Relaxed structures: P6/mmm LaCu2(10-11) on Cmcm SnSe(010)

4 cells of LaCu2(10-11) on 5 of SnSe(010), with [1-210] along [100]; the film is strained by −0.7% and −1.1% in the plane and +1.4% along its normal. The learned potential PET-MAD placed the film on the substrate, for up to three pairs of terminations. DFT then relaxed up to 6 Å on each side of the interface, with the rest of the substrate held and the rest of the film rigid, and the same atoms of each slab alone.

The interface (40 Cu, 20 La, 40 Se and 40 Sn atoms), relaxed in r2SCAN+rVV10:
140
Lattice="0 4.2553 0 -21.142 0 0 0 0 48" pbc="T T F"
Sn -20.221 4.089 6.929
Sn -15.993 4.089 6.929
Sn -11.764 4.089 6.929
Sn -7.536 4.089 6.929
Sn -3.308 4.089 6.929
Se -17.95 2.057 7.175
Se -13.722 2.057 7.175
Se -9.493 2.057 7.175
Se -5.265 2.057 7.175
Se -1.036 2.057 7.175
Se -20.069 4.179 9.63
Se -15.841 4.179 9.63
Se -11.612 4.179 9.63
Se -7.384 4.179 9.63
Se -3.156 4.179 9.63
Sn -18.123 1.94 9.878
Sn -13.894 1.94 9.878
Sn -9.666 1.94 9.878
Sn -5.438 1.94 9.878
Sn -1.209 1.94 9.878
Sn -20.085 2.128 12.866
Sn -15.857 2.128 12.866
Sn -11.628 2.128 12.866
Sn -7.4 2.128 12.866
Sn -3.171 2.128 12.866
Se -17.971 0 13.112
Se -13.742 0 13.112
Se -9.514 0 13.112
Se -5.286 0 13.112
Se -1.057 0 13.112
Se -20.085 2.128 15.572
Se -15.857 2.128 15.572
Se -11.628 2.128 15.572
Se -7.4 2.128 15.572
Se -3.171 2.128 15.572
Sn -17.971 0 15.818
Sn -13.742 0 15.818
Sn -9.514 0 15.818
Sn -5.286 0 15.818
Sn -1.057 0 15.818
Sn -20.085 0 18.735
Sn -15.857 0 18.735
Sn -11.628 0 18.735
Sn -7.4 0 18.735
Sn -3.171 0 18.735
Se -17.971 2.128 18.981
Se -13.742 2.128 18.981
Se -9.514 2.128 18.981
Se -5.286 2.128 18.981
Se -1.057 2.128 18.981
Se -20.085 0 21.441
Se -15.857 0 21.441
Se -11.628 0 21.441
Se -7.4 0 21.441
Se -3.171 0 21.441
Sn -17.971 2.128 21.687
Sn -13.742 2.128 21.687
Sn -9.514 2.128 21.687
Sn -5.286 2.128 21.687
Sn -1.057 2.128 21.687
Sn -20.312 2.194 24.384
Sn -16.073 2.206 24.428
Sn -7.871 2.175 24.611
Se -17.991 0.041 24.753
Se -9.713 0.03 24.775
Se -13.914 0.036 24.922
Se -1.022 0.043 24.902
Sn -11.965 2.201 24.906
Sn -3.537 2.176 25.144
Se -5.269 0.041 25.694
Se -19.907 2.17 27.19
Se -16.05 2.17 27.318
Se -7.938 2.169 27.348
Sn -18.049 0.049 27.404
Sn -0.614 0.048 27.537
Sn -14.247 0.049 27.648
Se -11.981 2.173 27.726
Sn -9.662 0.043 27.795
Se -2.669 2.173 27.89
Sn -5.54 0.046 28.394
Cu -4.424 2.175 29.592
Cu -20.234 0.057 29.936
Cu -14.777 2.182 29.862
La -17.943 2.183 30.075
La -12.371 0.05 30.172
La -2.234 0.049 30.248
La -7.303 2.175 30.275
Cu -9.353 0.049 30.392
Cu -15.595 0.054 30.647
Cu -21.016 2.183 30.793
Cu -5.094 0.049 30.917
Cu -10.282 2.177 31.057
Cu -17.449 0.056 32.33
Cu -6.967 0.052 32.524
Cu -12.249 2.181 32.493
Cu -1.589 2.182 32.544
La -15.258 2.182 32.897
La -20.474 0.057 32.957
La -4.671 2.179 32.976
La -10.035 0.053 33.206
Cu -18.305 2.184 33.347
Cu -13.116 0.054 33.365
Cu -2.456 0.054 33.435
Cu -7.79 2.18 33.435
Cu -14.761 0.054 35.243
Cu -4.19 0.054 35.243
Cu -20.047 2.182 35.243
Cu -9.476 2.182 35.243
La -17.829 0.054 35.696
La -7.258 0.054 35.696
La -12.543 2.182 35.696
La -1.972 2.182 35.696
Cu -20.897 0.054 36.148
Cu -10.326 0.054 36.148
Cu -15.611 2.181 36.148
Cu -5.04 2.181 36.148
Cu -12.02 0.053 37.99
Cu -1.449 0.053 37.99
Cu -17.305 2.18 37.99
Cu -6.734 2.18 37.99
La -15.115 0.046 38.29
La -4.544 0.046 38.29
La -20.4 2.174 38.29
La -9.829 2.174 38.29
Cu -18.154 0.052 38.944
Cu -7.583 0.052 38.944
Cu -12.868 2.179 38.944
Cu -2.297 2.179 38.944
Cu -20.103 0.045 40.525
Cu -9.532 0.045 40.525
Cu -14.817 2.172 40.525
Cu -4.246 2.172 40.525
Cu -15.769 0.045 41.14
La -12.626 0.048 41.052
Cu -5.198 0.045 41.14
La -2.055 0.048 41.052
Cu -21.055 2.172 41.14
La -17.912 2.175 41.052
Cu -10.484 2.172 41.14
La -7.341 2.175 41.052

The strained slab of P6/mmm LaCu2(10-11) alone (40 Cu and 20 La atoms), relaxed in r2SCAN+rVV10:
60
Lattice="0 4.2553 0 -21.142 0 0 0 0 24" pbc="T T F"
Cu -20.026 0.067 6.423
Cu -9.456 0.066 6.422
Cu -14.741 2.194 6.424
Cu -4.17 2.194 6.423
La -12.586 0.066 6.62
La -2.015 0.067 6.619
La -17.872 2.194 6.62
La -7.301 2.194 6.62
Cu -15.667 0.066 7.054
Cu -5.095 0.067 7.053
Cu -20.952 2.194 7.053
Cu -10.381 2.194 7.053
Cu -17.488 0.068 8.744
Cu -6.917 0.068 8.744
Cu -12.202 2.195 8.744
Cu -1.632 2.195 8.743
La -20.518 0.068 9.33
La -9.947 0.068 9.33
La -15.232 2.195 9.33
La -4.662 2.195 9.33
Cu -13.04 0.068 9.719
Cu -2.47 0.068 9.719
Cu -18.326 2.195 9.719
Cu -7.755 2.195 9.719
Cu -14.778 0.068 11.531
Cu -4.207 0.068 11.531
Cu -20.064 2.195 11.531
Cu -9.493 2.195 11.531
La -17.846 0.068 11.984
La -7.275 0.068 11.984
La -12.561 2.195 11.984
La -1.99 2.195 11.984
Cu -20.914 0.067 12.437
Cu -10.343 0.067 12.437
Cu -15.629 2.194 12.437
Cu -5.058 2.194 12.437
Cu -12.037 0.066 14.278
Cu -1.466 0.066 14.278
Cu -17.323 2.194 14.278
Cu -6.752 2.194 14.278
La -15.132 0.06 14.578
La -4.561 0.06 14.578
La -20.418 2.187 14.578
La -9.847 2.187 14.578
Cu -18.171 0.065 15.232
Cu -7.6 0.065 15.232
Cu -12.886 2.193 15.232
Cu -2.315 2.193 15.232
Cu -20.12 0.058 16.813
Cu -9.549 0.058 16.813
Cu -14.835 2.186 16.813
Cu -4.263 2.186 16.813
La -12.644 0.061 17.341
La -2.073 0.061 17.341
La -17.929 2.188 17.341
La -7.358 2.188 17.341
Cu -15.787 0.058 17.429
Cu -5.216 0.058 17.429
Cu -21.072 2.186 17.429
Cu -10.501 2.186 17.429
